Relaxed point defects in CdGa4As4Se (R3m)

Each is one defect in a periodic cell, named by the atoms that it adds and removes. Nearby atoms may have rearranged, and its site needn't be the most stable one. Unless it was free, the lattice is the bulk crystal's, which may come from another functional.

One interstitial Cd atom (As28Cd8Ga28Se7, charge +2), relaxed in r2SCAN:
71
Lattice="-8.0845 -7.0014 0 2.0211 -10.5021 0 0 -2.3338 16.8173" pbc="T T T"
Cd -6.096 -10.504 0.014
Cd -0.002 -7.007 0.017
Cd -2.037 -3.525 0.015
Cd -6.076 -5.838 1.483
As -6.12 -10.507 2.594
As -2.039 -10.503 2.566
As -0.012 -6.976 2.601
As -2.033 -3.534 2.596
As -4.064 -13.951 2.662
As 1.942 -10.521 2.652
As -4.022 -7.053 2.665
Ga -0.12 -11.763 3.448
Ga -4.068 -11.537 3.449
Ga -6.13 -15.143 3.502
Ga -6.088 -8.242 3.498
Ga -1.906 -8.238 3.451
Ga -3.999 -4.665 3.502
Ga -0.013 -4.676 3.456
As -6.087 -15.168 5.929
As -4.063 -11.671 5.887
As -0.018 -11.667 5.886
As -6.089 -8.174 5.926
As -2.043 -8.166 5.888
As -4.061 -4.669 5.929
As -0.022 -4.669 5.895
Ga -4.052 -16.345 6.696
Ga -6.077 -12.833 6.684
Ga -2.029 -12.837 6.686
Ga -4.048 -9.344 6.686
Ga -0.015 -9.344 6.688
Ga -2.021 -5.842 6.688
Ga -0.018 -2.348 6.688
As -4.053 -16.343 9.144
As -6.073 -12.841 9.135
As -2.033 -12.839 9.138
As -4.055 -9.345 9.138
As -0.014 -9.34 9.14
As -2.033 -5.842 9.139
As -0.013 -2.337 9.139
Ga -6.067 -17.513 9.918
Ga -4.042 -14.015 9.918
Ga -6.067 -10.518 9.917
Ga -2.023 -10.512 9.919
Ga -4.041 -7.016 9.916
Ga 0.001 -7.011 9.92
Ga -2.021 -3.512 9.916
As -6.078 -17.505 12.387
As -4.046 -14.006 12.384
As -6.075 -10.519 12.386
As -2.027 -10.513 12.382
As -4.038 -7.009 12.384
As -0.006 -7.013 12.383
As -2.03 -3.51 12.38
Ga -6.055 -15.175 13.139
Ga -2.018 -15.181 13.136
Ga -4.034 -11.681 13.137
Ga 0.002 -11.689 13.135
Ga -6.059 -8.183 13.071
Ga -2.01 -8.193 13.139
Ga -0.006 -4.688 13.137
Se -6.116 -15.15 15.578
Se -1.983 -15.165 15.575
Se -4.074 -11.735 15.576
Se -0.05 -11.638 15.573
Se -6.071 -8.173 15.569
Se -1.996 -8.16 15.579
Se -0.025 -4.718 15.576
Cd -4.054 -16.184 16.739
Cd 1.873 -12.917 16.731
Cd -3.916 -9.437 16.747
Cd -2.033 -12.848 16.795

One interstitial Cd atom (As64Cd17Ga64Se16, charge +1, atomic moments summing to 0.6 μB), relaxed in r2SCAN:
161
Lattice="-16.1691 0 0 -8.0845 -14.0028 0 -8.0845 4.6676 16.8173" pbc="T T T"
Cd -18.186 -10.492 0.038
Cd -14.152 -10.497 0.029
Cd -10.12 -10.49 0.036
Cd -16.177 -6.999 0.03
Cd -12.135 -6.997 0.029
Cd -8.091 -6.977 0.025
Cd -4.049 -6.977 0.028
Cd -14.157 -3.51 0.038
Cd -10.096 -3.501 0.025
Cd -6.068 -3.496 0.024
Cd -2.043 -3.504 0.029
Cd -8.072 -0.005 0.026
Cd -4.064 -0.006 0.028
Cd -22.235 -12.837 1.487
As -18.182 -10.492 2.62
As -14.154 -10.499 2.615
As -10.129 -10.49 2.619
As -20.205 -6.983 2.616
As -16.172 -7 2.616
As -12.134 -7 2.615
As -8.106 -6.981 2.612
As -18.203 -3.517 2.616
As -14.153 -3.516 2.621
As -10.104 -3.518 2.612
As -6.066 -3.498 2.605
As -8.062 0.006 2.613
As -4.069 0.007 2.615
As -22.238 -10.395 2.67
As -12.038 -0.057 2.668
As -16.268 -0.047 2.667
Ga -16.164 -11.666 3.422
Ga -12.142 -11.665 3.423
Ga -18.19 -8.158 3.422
Ga -14.153 -8.166 3.419
Ga -10.118 -8.157 3.424
Ga -20.224 -4.66 3.419
Ga -16.18 -4.674 3.423
Ga -12.126 -4.674 3.422
Ga -8.078 -4.656 3.42
Ga -6.065 -1.174 3.421
Ga -24.312 -11.635 3.474
Ga -20.164 -11.644 3.477
Ga -22.24 -8.03 3.471
Ga -18.315 -1.229 3.475
Ga -14.155 -1.222 3.477
Ga -9.986 -1.23 3.473
As -24.267 -11.661 5.92
As -20.211 -11.662 5.92
As -16.172 -11.665 5.88
As -12.134 -11.663 5.881
As -18.199 -8.161 5.878
As -14.156 -8.162 5.88
As -10.113 -8.161 5.881
As -22.239 -8.144 5.916
As -20.223 -4.661 5.879
As -16.179 -4.665 5.879
As -12.13 -4.663 5.879
As -8.087 -4.659 5.88
As -18.214 -1.173 5.92
As -14.153 -1.168 5.921
As -10.095 -1.173 5.917
As -6.069 -1.165 5.881
Ga -24.266 -9.316 6.689
Ga -20.213 -9.318 6.69
Ga -16.178 -9.329 6.668
Ga -12.135 -9.328 6.67
Ga -22.24 -5.809 6.702
Ga -18.206 -5.825 6.666
Ga -14.154 -5.827 6.669
Ga -10.104 -5.824 6.668
Ga -20.236 -2.339 6.703
Ga -16.184 -2.341 6.69
Ga -12.124 -2.34 6.691
Ga -8.072 -2.337 6.703
Ga -18.212 1.17 6.691
Ga -14.155 1.173 6.692
Ga -10.096 1.17 6.69
Ga -6.068 1.165 6.668
As -24.255 -9.332 9.148
As -20.212 -9.331 9.15
As -16.17 -9.331 9.127
As -12.127 -9.333 9.13
As -18.202 -5.826 9.122
As -14.149 -5.83 9.128
As -10.095 -5.826 9.124
As -16.171 -2.333 9.148
As -12.125 -2.331 9.15
As -14.15 1.17 9.147
As -10.105 1.169 9.148
As -6.064 1.159 9.125
As -22.233 -5.828 9.158
As -20.214 -2.335 9.158
As -8.081 -2.333 9.159
As -18.192 1.168 9.15
Ga -26.278 -10.498 9.936
Ga -22.232 -10.498 9.942
Ga -18.186 -10.497 9.934
Ga -14.15 -10.511 9.902
Ga -24.254 -6.996 9.938
Ga -20.21 -6.995 9.938
Ga -16.182 -6.989 9.898
Ga -12.116 -6.99 9.9
Ga -18.192 -3.501 9.939
Ga -14.147 -3.5 9.934
Ga -10.103 -3.5 9.939
Ga -20.215 0.001 9.938
Ga -16.17 0.001 9.943
Ga -12.127 0.004 9.941
Ga -8.082 0.003 9.939
Ga -22.232 -3.497 9.952
As -26.273 -10.502 12.4
As -22.231 -10.502 12.404
As -18.191 -10.501 12.398
As -14.149 -10.514 12.357
As -24.247 -6.997 12.401
As -20.216 -6.995 12.401
As -16.184 -6.99 12.352
As -12.111 -6.99 12.354
As -22.233 -3.5 12.411
As -18.197 -3.497 12.402
As -14.147 -3.498 12.398
As -10.097 -3.497 12.402
As -20.211 -0.005 12.401
As -16.167 0.002 12.405
As -12.127 0.002 12.404
As -8.082 -0.005 12.402
Ga -14.148 -8.161 13.046
Ga -26.274 -8.164 13.15
Ga -18.191 -8.164 13.15
Ga -20.215 2.335 13.15
Ga -22.231 -8.169 13.18
Ga -24.251 -4.666 13.188
Ga -20.213 -4.665 13.186
Ga -16.172 -4.666 13.15
Ga -12.124 -4.665 13.151
Ga -22.231 -1.167 13.186
Ga -18.187 -1.164 13.181
Ga -14.146 -1.166 13.179
Ga -10.107 -1.164 13.181
Ga -16.167 2.335 13.179
Ga -12.126 2.335 13.179
Ga -8.083 2.334 13.152
Se -30.32 -8.155 15.478
Se -22.236 -8.157 15.608
Se -26.24 -8.137 15.587
Se -18.234 -8.135 15.588
Se -24.257 -4.663 15.615
Se -20.216 -4.661 15.613
Se -28.259 -4.64 15.59
Se -16.213 -4.639 15.588
Se -26.275 -1.163 15.608
Se -22.239 -1.164 15.613
Se -18.201 -1.162 15.609
Se -14.152 -1.161 15.606
Se -24.255 2.296 15.589
Se -20.222 2.292 15.587
Se -16.173 2.34 15.606
Se -12.13 2.34 15.607
Cd -14.153 -5.702 16.766
Cd -20.111 4.611 16.757
Cd -8.196 4.616 16.76

Cd in place of one Ga atom (As28Cd8Ga27Se7, charge -1), relaxed in r2SCAN:
70
Lattice="-8.0845 -7.0014 0 2.0211 -10.5021 0 0 -2.3338 16.8173" pbc="T T T"
Cd -4.05 -14.006 0.018
Cd -6.067 -10.457 0.034
Cd -2.06 -10.536 0.034
Cd 2.016 -10.496 0.022
Cd -4.008 -7.014 0.021
Cd 0.007 -7.011 0.005
Cd -2.016 -3.493 0
As -6.073 -17.5 2.608
As -4.051 -13.997 2.605
As -6.072 -10.489 2.615
As -2.04 -10.502 2.615
As -4.056 -6.991 2.601
As -0.01 -7.008 2.592
As -2.019 -3.49 2.586
Ga -6.058 -15.175 3.409
Ga -4.046 -11.675 3.413
Ga 0.002 -11.67 3.41
Ga -6.062 -8.166 3.42
Ga -2.03 -8.166 3.391
Ga -4.025 -4.657 3.388
Ga 0.004 -4.684 3.387
As -2.046 -8.159 5.845
As -0.004 -4.689 5.841
As -4.031 -4.645 5.842
As -6.067 -15.173 5.87
As -4.05 -11.667 5.875
As 0.004 -11.655 5.871
As -6.08 -8.158 5.879
Ga -4.005 -16.318 6.664
Ga -6.057 -12.849 6.669
Ga -2.005 -12.827 6.665
Ga -4.049 -9.335 6.667
Ga -0.022 -9.315 6.665
Ga -2.018 -5.838 6.661
Ga 0.002 -2.376 6.662
As -3.931 -16.271 9.091
As -6.042 -12.874 9.133
As -2.001 -12.794 9.129
As -4.092 -9.344 9.13
As -0.105 -9.266 9.093
As -2.025 -5.837 9.128
As -0.011 -2.459 9.091
Cd -6.056 -17.51 9.923
Ga -3.979 -14.002 9.906
Ga -6.083 -10.554 9.904
Ga -2.04 -10.465 9.906
Ga -4.023 -7.008 9.903
Ga -0.001 -6.994 9.906
Ga -2.021 -3.523 9.903
As -4.044 -14.005 12.388
As -6.068 -10.495 12.387
As -2.015 -10.502 12.388
As -4.051 -7.008 12.386
As 0.009 -7.006 12.389
As -2.024 -3.493 12.386
As -6.065 -17.503 12.532
Ga -4.031 -11.674 13.147
Ga -6.048 -15.183 13.211
Ga -2.01 -15.179 13.151
Ga 0.017 -11.673 13.209
Ga -6.062 -8.172 13.209
Ga -2.013 -8.173 13.153
Ga 0.009 -4.675 13.15
Se -2.03 -15.183 15.588
Se -6.063 -15.125 15.645
Se -4.042 -11.667 15.586
Se -0.042 -11.695 15.642
Se -6.04 -8.184 15.642
Se -2.01 -8.161 15.589
Se -0.003 -4.651 15.587

Cd in place of one Ga atom (As28Cd8Ga27Se7, charge +1), relaxed in r2SCAN:
70
Lattice="-8.0845 -7.0014 0 2.0211 -10.5021 0 0 -2.3338 16.8173" pbc="T T T"
Cd -4.045 -14.001 0.01
Cd -6.061 -10.522 0.014
Cd -4.06 -7.023 0.017
Cd -0.006 -7.01 0.012
As -6.081 -17.537 2.554
As -4.078 -14.002 2.591
As -6.093 -10.518 2.599
As -2.023 -10.484 2.563
As -4.075 -7.007 2.601
As -0.027 -6.996 2.597
As -2.08 -3.497 2.566
Ga -6.095 -15.203 3.374
Ga -4.043 -11.657 3.385
Ga -0.023 -11.665 3.392
Ga -6.089 -8.182 3.406
Ga -2.048 -8.164 3.403
Ga -4.086 -4.669 3.404
Ga -0.07 -4.643 3.396
As -6.068 -15.317 5.795
As -3.917 -11.621 5.806
As -0.114 -4.629 5.817
As 0.015 -11.647 5.851
As -6.067 -8.22 5.862
As -2.028 -8.146 5.86
As -4.094 -4.669 5.861
Ga -4.068 -16.376 6.678
Cd -6.078 -12.838 6.67
Ga -2.002 -12.823 6.678
Ga -4.039 -9.337 6.688
Ga -0.033 -9.312 6.69
Ga -2.08 -5.798 6.681
Ga -0.03 -2.325 6.684
As -4.046 -16.333 9.134
As -2.026 -12.84 9.137
As -4.053 -9.341 9.141
As -0.004 -9.328 9.141
As -2.022 -5.836 9.137
As 0.003 -2.344 9.138
As -6.06 -12.843 9.254
Ga -6.062 -17.508 9.934
Ga -2.023 -10.504 9.94
Ga -4.043 -7.003 9.943
Ga -2.021 -3.503 9.942
Ga -4.044 -14.002 9.983
Ga -6.065 -10.516 9.986
Ga 0.002 -6.999 9.981
As -6.064 -17.499 12.396
As -4.03 -14.013 12.434
As -6.064 -10.488 12.437
As -2.024 -10.508 12.402
As -4.044 -7.005 12.407
As -0.021 -7.012 12.432
As -2.023 -3.505 12.403
Ga -6.061 -15.173 13.183
Ga -2.008 -15.182 13.194
Ga -4.035 -11.677 13.186
Ga 0.011 -11.675 13.165
Ga -6.062 -8.163 13.195
Ga -2.029 -8.187 13.198
Ga 0.006 -4.675 13.179
Se -6.073 -15.181 15.606
Se -2.026 -15.167 15.609
Se -4.047 -11.68 15.609
Se 0.018 -11.663 15.585
Se -6.064 -8.161 15.612
Se -2.042 -8.19 15.617
Se -0.003 -4.697 15.598
Cd -1.995 -12.826 16.798
Cd -2.036 -5.849 16.806
Cd 0.006 -2.368 16.789

Cd in place of one Ga atom (As28Cd8Ga27Se7, atomic moments summing to 0.6 μB), relaxed in r2SCAN:
70
Lattice="-8.0845 -7.0014 0 2.0211 -10.5021 0 0 -2.3338 16.8173" pbc="T T T"
Cd -4.043 -13.991 0.022
Cd -6.06 -10.508 0.02
Cd -4.058 -7.014 0.024
Cd 0.002 -7 0.018
As -6.067 -17.525 2.563
As -4.062 -13.991 2.602
As -6.074 -10.509 2.604
As -2.005 -10.476 2.562
As -4.056 -6.997 2.606
As -0.01 -6.99 2.6
As -2.059 -3.49 2.568
Ga -6.073 -15.2 3.378
Ga -0.002 -11.666 3.388
Ga -4.01 -11.648 3.384
Ga -6.065 -8.179 3.4
Ga -2.022 -8.16 3.399
Ga -4.06 -4.662 3.398
Ga -0.042 -4.645 3.392
As -6.065 -15.303 5.805
As -3.914 -11.612 5.81
As -0.106 -4.608 5.818
As 0.016 -11.65 5.853
As -6.05 -8.207 5.862
As -2.013 -8.132 5.863
As -4.088 -4.665 5.861
Ga -4.059 -16.374 6.662
Cd -6.065 -12.829 6.66
Ga -1.991 -12.827 6.659
Ga -4.01 -9.334 6.668
Ga -0.014 -9.326 6.671
Ga -2.057 -5.791 6.662
Ga -0.011 -2.318 6.665
As -4.043 -16.33 9.129
As -2.025 -12.839 9.127
As -4.044 -9.336 9.132
As 0.001 -9.325 9.134
As -2.018 -5.833 9.129
As 0.01 -2.339 9.131
As -6.061 -12.838 9.256
Ga -6.054 -17.509 9.92
Ga -2.012 -10.505 9.921
Ga -4.034 -7.001 9.926
Ga -2.013 -3.502 9.921
Ga -4.038 -14.003 9.968
Ga -6.051 -10.514 9.971
Ga 0.01 -6.999 9.97
As -6.06 -17.497 12.389
As -4.027 -14.012 12.426
As -6.06 -10.484 12.429
As -2.02 -10.504 12.391
As -4.041 -7.002 12.398
As -0.02 -7.01 12.427
As -2.02 -3.501 12.39
Ga -6.057 -15.171 13.176
Ga -2.001 -15.18 13.186
Ga -4.029 -11.676 13.176
Ga 0.016 -11.673 13.156
Ga -6.055 -8.16 13.19
Ga -2.024 -8.186 13.194
Ga 0.012 -4.672 13.168
Se -6.066 -15.169 15.602
Se -2.025 -15.16 15.605
Se -4.046 -11.67 15.602
Se 0.021 -11.653 15.579
Se -6.063 -8.152 15.611
Se -2.037 -8.184 15.616
Se 0 -4.686 15.592
Cd -1.994 -12.815 16.8
Cd -2.033 -5.84 16.81
Cd 0.005 -2.358 16.8

Ga in place of one Se atom (As28Cd7Ga29Se6, charge -1), relaxed in r2SCAN:
70
Lattice="-8.0845 -7.0014 0 2.0211 -10.5021 0 0 -2.3338 16.8173" pbc="T T T"
Cd -3.902 -13.911 0.059
Cd -6.505 -10.9 0.146
Cd 0.116 -6.388 0.082
As -6.05 -17.494 2.565
As -3.984 -14.024 2.642
As -2.002 -10.495 2.557
As -4.041 -7.038 2.572
As -0.009 -7.004 2.631
As -1.99 -3.532 2.584
As -6.062 -10.507 2.67
Ga 0.03 -11.683 3.342
Ga -6.037 -15.171 3.385
Ga -4.004 -11.687 3.387
Ga -6.053 -8.173 3.401
Ga -2.011 -8.19 3.405
Ga -3.993 -4.705 3.393
Ga 0.028 -4.699 3.467
As 0.01 -11.663 5.825
As -6.069 -15.169 5.863
As -4.032 -11.664 5.865
As -6.066 -8.166 5.868
As -2.03 -8.166 5.879
As -4.031 -4.683 5.863
As -0.01 -4.669 5.911
Ga -1.991 -12.842 6.626
Ga -4.033 -16.341 6.652
Ga -6.048 -12.84 6.665
Ga -4.035 -9.341 6.676
Ga 0.001 -9.346 6.663
Ga -2.02 -5.841 6.688
Ga 0.005 -2.335 6.659
As -4.047 -16.334 9.109
As -6.074 -12.843 9.131
As -2.013 -12.826 9.091
As -4.057 -9.332 9.146
As -0.018 -9.343 9.136
As -2.048 -5.82 9.142
As -0.004 -2.339 9.117
Ga -6.055 -17.522 9.905
Ga -4.015 -14.001 9.889
Ga -6.063 -10.518 9.943
Ga -4.05 -6.999 9.95
Ga -0.026 -7.004 9.924
Ga -2.019 -3.482 9.943
Ga -2.032 -10.517 9.953
As -6.068 -17.491 12.342
As -4.059 -14.019 12.323
As -0.009 -13.961 12.416
As -6.087 -10.507 12.412
As -2.062 -10.517 12.433
As -4.068 -6.981 12.414
As -0.048 -7.003 12.374
Ga -6.092 -15.161 13.155
Ga -2.023 -15.143 13.187
Ga -4.077 -11.737 13.193
Ga 0.026 -11.616 13.201
Ga -6.079 -8.167 13.191
Ga -2.051 -8.178 13.191
Ga -0.021 -4.682 13.186
Ga -5.736 -15.31 15.479
Se -1.853 -15.017 15.606
Se -4.282 -12.079 15.623
Se 0.107 -11.259 15.635
Se -2.199 -8.314 15.614
Se -5.975 -8.16 15.617
Se -0.048 -4.593 15.61
Cd -6.081 -19.722 16.772
Cd -1.907 -12.619 16.762
Cd -4.186 -9.699 16.794
Cd -2.033 -5.951 16.788

Ga in place of one Se atom (As28Cd7Ga29Se6, atomic moments summing to 0.5 μB), relaxed in r2SCAN:
70
Lattice="-8.0845 -7.0014 0 2.0211 -10.5021 0 0 -2.3338 16.8173" pbc="T T T"
Cd -3.927 -13.943 0.101
Cd -6.386 -10.844 0.191
Cd 0.11 -6.515 0.169
As -6.068 -17.493 2.59
As -2.019 -10.485 2.575
As -4.056 -7.017 2.587
As -2.02 -3.508 2.599
As -4.033 -13.995 2.667
As -6.089 -10.499 2.716
As -0.023 -6.987 2.7
Ga -6.058 -15.178 3.419
Ga -4.02 -11.657 3.418
Ga 0.008 -11.668 3.377
Ga -6.064 -8.153 3.421
Ga -2.037 -8.186 3.424
Ga -4.017 -4.688 3.399
Ga -0.012 -4.673 3.5
As 0.003 -11.657 5.847
As -6.071 -15.168 5.886
As -4.033 -11.661 5.887
As -6.071 -8.161 5.884
As -2.039 -8.162 5.891
As -4.041 -4.67 5.87
As -0.022 -4.663 5.934
Ga -1.991 -12.837 6.646
Ga -4.031 -16.338 6.665
Ga -6.053 -12.835 6.671
Ga -4.041 -9.338 6.687
Ga -0.005 -9.339 6.67
Ga -2.03 -5.84 6.695
Ga 0 -2.33 6.67
As -4.033 -16.337 9.121
As -6.063 -12.841 9.135
As -1.993 -12.83 9.108
As -0.009 -9.344 9.139
As 0.006 -2.35 9.124
As -4.044 -9.336 9.157
As -2.036 -5.828 9.158
Ga -6.046 -17.531 9.876
Ga -4.003 -13.998 9.871
Ga -6.049 -10.519 9.945
Ga -0.002 -7.01 9.924
Ga -2.017 -10.52 9.956
Ga -4.036 -7.006 9.956
Ga -2.002 -3.496 9.957
As -6.045 -17.529 12.314
As -4.017 -14.013 12.31
As -6.07 -10.514 12.419
As -2.041 -10.525 12.439
As -4.032 -6.998 12.426
As 0.001 -7.023 12.387
As -2.005 -3.478 12.439
Ga -6.009 -15.21 13.069
Ga -2.005 -15.16 13.174
Ga -4.06 -11.732 13.19
Ga 0.04 -11.628 13.197
Ga -6.053 -8.175 13.174
Ga -2.007 -8.192 13.198
Ga 0.009 -4.702 13.192
Ga -5.867 -15.282 15.428
Se -1.979 -15.008 15.611
Se -4.266 -11.965 15.634
Se 0.122 -11.317 15.639
Se -2.119 -8.273 15.638
Se -6.048 -8.119 15.612
Se -0.034 -4.678 15.631
Cd 1.998 -12.802 16.806
Cd -1.932 -12.6 16.788
Cd -4.165 -9.571 16.807
Cd -2.099 -5.896 16.809

Ga in place of one Se atom (As64Cd16Ga65Se15, charge +1), relaxed in r2SCAN:
160
Lattice="-16.1691 0 0 -8.0845 -14.0028 0 -8.0845 4.6676 16.8173" pbc="T T T"
Cd -16.197 -13.97 0.024
Cd -12.171 -7.013 0.039
Cd -8.109 -6.992 0.028
Cd -4.05 -6.98 0.031
Cd -10.131 -3.498 0.025
Cd -6.072 -3.476 0.028
Cd -14.192 -10.477 0.226
Cd -18.083 -10.391 0.221
Cd -16.197 -7.111 0.215
As -16.181 0.008 2.548
As -22.24 -10.487 2.573
As -10.128 -10.488 2.576
As -20.222 -6.993 2.618
As -12.145 -6.993 2.622
As -8.1 -6.992 2.611
As -18.205 -3.499 2.577
As -14.161 -3.504 2.572
As -10.123 -3.488 2.61
As -6.075 -3.488 2.611
As -12.131 0.015 2.573
As -8.098 0.015 2.613
As -4.063 0.016 2.576
As -18.205 -10.489 2.755
As -14.165 -10.49 2.761
As -16.186 -7 2.754
Ga -14.163 -1.157 3.349
Ga -24.267 -11.667 3.351
Ga -20.26 -11.679 3.42
Ga -12.107 -11.679 3.426
Ga -22.248 -8.165 3.398
Ga -10.117 -8.166 3.403
Ga -20.219 -4.655 3.4
Ga -12.145 -4.652 3.403
Ga -8.099 -4.655 3.401
Ga -16.182 -4.622 3.415
Ga -18.197 -1.153 3.353
Ga -10.123 -1.152 3.401
Ga -6.069 -1.153 3.401
Ga -16.187 -11.688 3.486
Ga -18.229 -8.147 3.492
Ga -14.137 -8.143 3.488
As -24.264 -11.672 5.83
As -18.19 -1.151 5.829
As -14.166 -1.153 5.827
As -20.234 -11.666 5.882
As -16.179 -11.667 5.932
As -12.125 -11.666 5.887
As -22.244 -8.168 5.858
As -18.211 -8.152 5.935
As -14.151 -8.153 5.932
As -10.114 -8.166 5.861
As -20.214 -4.652 5.858
As -12.145 -4.651 5.862
As -8.095 -4.658 5.856
As -16.18 -4.645 5.879
As -10.124 -1.152 5.861
As -6.067 -1.153 5.861
Ga -24.261 -9.349 6.634
Ga -22.235 -5.829 6.626
Ga -10.12 -5.827 6.633
Ga -20.201 -2.313 6.634
Ga -12.152 -2.312 6.641
Ga -8.094 -2.319 6.633
Ga -20.235 -9.334 6.676
Ga -16.18 -9.325 6.696
Ga -12.121 -9.333 6.678
Ga -18.2 -5.808 6.676
Ga -14.158 -5.809 6.677
Ga -16.177 -2.31 6.66
Ga -18.186 1.169 6.663
Ga -14.169 1.169 6.662
Ga -10.127 1.171 6.677
Ga -6.059 1.168 6.679
As -24.255 -9.356 9.095
As -20.218 -9.332 9.137
As -12.123 -9.33 9.139
As -22.229 -5.831 9.08
As -18.188 -5.814 9.137
As -14.152 -5.815 9.137
As -10.113 -5.829 9.087
As -20.19 -2.309 9.094
As -16.168 -2.317 9.137
As -12.147 -2.312 9.102
As -8.084 -2.318 9.086
As -18.188 1.173 9.141
As -14.152 1.17 9.14
As -10.114 1.176 9.137
As -6.06 1.173 9.14
As -16.169 -9.326 9.153
Ga -24.252 -7.015 9.826
Ga -22.212 -3.485 9.828
Ga -10.117 -3.484 9.836
Ga -26.271 -10.495 9.936
Ga -22.234 -10.498 9.932
Ga -18.192 -10.494 9.93
Ga -14.143 -10.497 9.932
Ga -20.213 -6.989 9.899
Ga -16.168 -6.986 9.928
Ga -12.126 -6.989 9.904
Ga -18.188 -3.482 9.929
Ga -14.145 -3.485 9.934
Ga -20.208 0.008 9.938
Ga -12.127 0.006 9.937
Ga -8.087 0.006 9.905
Ga -16.169 0.01 9.952
As -24.251 -7.008 12.27
As -22.21 -3.484 12.27
As -10.107 -3.491 12.285
As -26.274 -10.485 12.413
As -22.231 -10.491 12.409
As -18.194 -10.498 12.393
As -14.144 -10.498 12.394
As -20.208 -6.996 12.367
As -16.169 -6.992 12.392
As -12.128 -6.991 12.37
As -18.192 -3.494 12.408
As -14.142 -3.494 12.411
As -20.215 0.005 12.414
As -16.169 0.007 12.42
As -12.122 0.002 12.413
As -8.086 0.006 12.372
Ga -24.233 -4.663 12.981
Ga -26.259 -8.127 13.129
Ga -22.242 -8.135 13.123
Ga -20.234 -4.665 13.122
Ga -12.092 -4.659 13.131
Ga -22.247 -1.185 13.127
Ga -10.088 -1.188 13.132
Ga -18.189 -8.163 13.155
Ga -14.145 -8.162 13.154
Ga -16.166 -4.667 13.183
Ga -18.193 -1.165 13.193
Ga -14.142 -1.163 13.193
Ga -20.211 2.344 13.189
Ga -16.167 2.349 13.188
Ga -12.122 2.34 13.186
Ga -8.083 2.338 13.155
Ga -24.242 -4.682 15.356
Se -30.304 -8.14 15.578
Se -18.219 -8.147 15.579
Se -26.209 -7.973 15.583
Se -22.318 -8.018 15.573
Se -20.378 -4.671 15.577
Se -16.167 -4.672 15.613
Se -28.13 -4.648 15.583
Se -26.199 -1.297 15.583
Se -22.346 -1.312 15.581
Se -18.238 -1.175 15.62
Se -14.15 -1.159 15.62
Se -24.257 2.318 15.579
Se -12.115 2.348 15.614
Se -20.24 2.362 15.617
Se -16.187 2.366 15.617
Cd -28.238 -9.256 16.794
Cd -20.28 -9.276 16.795
Cd -16.174 -9.326 16.778
Cd -30.228 -5.791 16.793
Cd -18.259 -5.803 16.795
Cd -26.26 1.096 16.798
Cd -22.257 1.083 16.792

One Ga vacancy (As28Cd7Ga27Se7, charge -3), relaxed in r2SCAN:
69
Lattice="-8.0845 -7.0014 0 2.0211 -10.5021 0 0 -2.3338 16.8173" pbc="T T T"
Cd -6.064 -17.491 0.007
Cd -4.055 -14.01 0.011
Cd -6.065 -10.493 0.01
Cd -2.023 -10.505 0.01
Cd -4.036 -7 0.01
Cd 0.012 -7.009 0.007
Cd -2.021 -3.498 0.006
As -6.073 -17.499 2.608
As -4.055 -13.999 2.612
As -6.076 -10.491 2.609
As -2.032 -10.497 2.61
As -4.058 -6.995 2.609
As -0.005 -7 2.607
As -2.027 -3.487 2.605
Ga -4.044 -11.669 3.435
Ga -2.019 -8.167 3.431
Ga -4.035 -4.666 3.433
Ga 0.002 -4.673 3.433
Ga -6.06 -15.179 3.457
Ga 0.005 -11.666 3.451
Ga -6.065 -8.168 3.455
As -6.064 -15.19 5.91
As -4.05 -11.665 5.893
As 0.01 -11.653 5.904
As -6.093 -8.151 5.908
As -2.03 -8.169 5.884
As -4.048 -4.661 5.884
As -0.001 -4.66 5.884
Ga -6.063 -12.859 6.701
Ga -1.998 -12.834 6.7
Ga -4.057 -9.323 6.7
Ga -2.012 -5.837 6.691
Ga -4.013 -16.33 6.809
Ga -0.011 -9.328 6.796
Ga 0.002 -2.353 6.805
As -2.015 -5.835 9.144
As -4.223 -16.442 9.227
As -6.049 -12.866 9.155
As -2.009 -12.805 9.154
As 0.168 -9.446 9.216
As -4.087 -9.324 9.155
As -0.006 -2.112 9.221
Ga -3.987 -14.105 9.838
Ga -6.172 -10.498 9.836
Ga -1.967 -10.419 9.841
Ga -0.005 -7.106 9.842
Ga -4.107 -6.936 9.843
Ga -1.915 -3.472 9.835
As -6.061 -17.5 12.132
As -4.054 -14.01 12.353
As -6.066 -10.485 12.35
As -2.008 -10.51 12.354
As -4.058 -7.006 12.356
As 0.02 -7.014 12.357
As -2.017 -3.48 12.353
Ga -6.044 -15.286 13.115
Ga -2.005 -15.172 13.112
Ga -4.034 -11.675 13.108
Ga 0.108 -11.618 13.111
Ga -2.011 -8.174 13.11
Ga -6.147 -8.121 13.111
Ga 0.011 -4.677 13.109
Se -6.064 -15.154 15.596
Se -2.028 -15.171 15.585
Se -4.042 -11.665 15.582
Se -0.011 -11.671 15.593
Se -6.056 -8.17 15.594
Se -2.016 -8.166 15.583
Se -0.003 -4.659 15.583
